Relaxed crystal structures

Sr2NiTeO6 (C2/m), relaxed in HSE06:
{"group": "C2/m", "cell": {"a": 9.668, "b": 5.578, "c": 5.634, "beta": 125.5}, "sites": [["Sr", "4i", 0.2502, 0, 0.747], ["Ni", "2a", 0, 0, 0], ["Te", "2d", 0, 0.5, 0.5], ["O", "4i", 0.2605, 0, 0.2037], ["O", "8j", 0.0301, 0.2588, 0.292]]}

HgMnTeO6 (P312), relaxed in HSE06:
{"group": "P312", "cell": {"a": 5.055, "c": 4.997}, "sites": [["Hg", "1a", 0, 0, 0], ["Mn", "1d", "1/3", "2/3", 0.5], ["Te", "1f", "2/3", "1/3", 0.5], ["O", "6l", 0.0042, 0.3756, 0.7091]]}

CaMnTeO6 (P312), relaxed in HSE06:
{"group": "P312", "cell": {"a": 5.031, "c": 5.082}, "sites": [["Ca", "1a", 0, 0, 0], ["Mn", "1d", "1/3", "2/3", 0.5], ["Te", "1f", "2/3", "1/3", 0.5], ["O", "6l", 0.0035, 0.3743, 0.707]]}

Sr2NiMoO6 (C2/m), relaxed in HSE06:
{"group": "C2/m", "cell": {"a": 9.612, "b": 5.543, "c": 5.584, "beta": 125.46}, "sites": [["Sr", "4i", 0.2505, 0, 0.7485], ["Ni", "2a", 0, 0, 0], ["Mo", "2d", 0, 0.5, 0.5], ["O", "4i", 0.26, 0, 0.2125], ["O", "8j", 0.0248, 0.2588, 0.2856]]}
